Relaxed crystal structures

CdGeAsP (I212121), relaxed in r2SCAN:
{"group": "I2_12_12_1", "cell": {"a": 5.821, "b": 5.907, "c": 11.077}, "sites": [["Cd", "4c", 0, 0.25, 0.1162], ["Ge", "4c", 0, 0.25, 0.622], ["As", "4a", 0.2748, 0, 0.25], ["P", "4b", 0.25, 0.5369, 0]]}
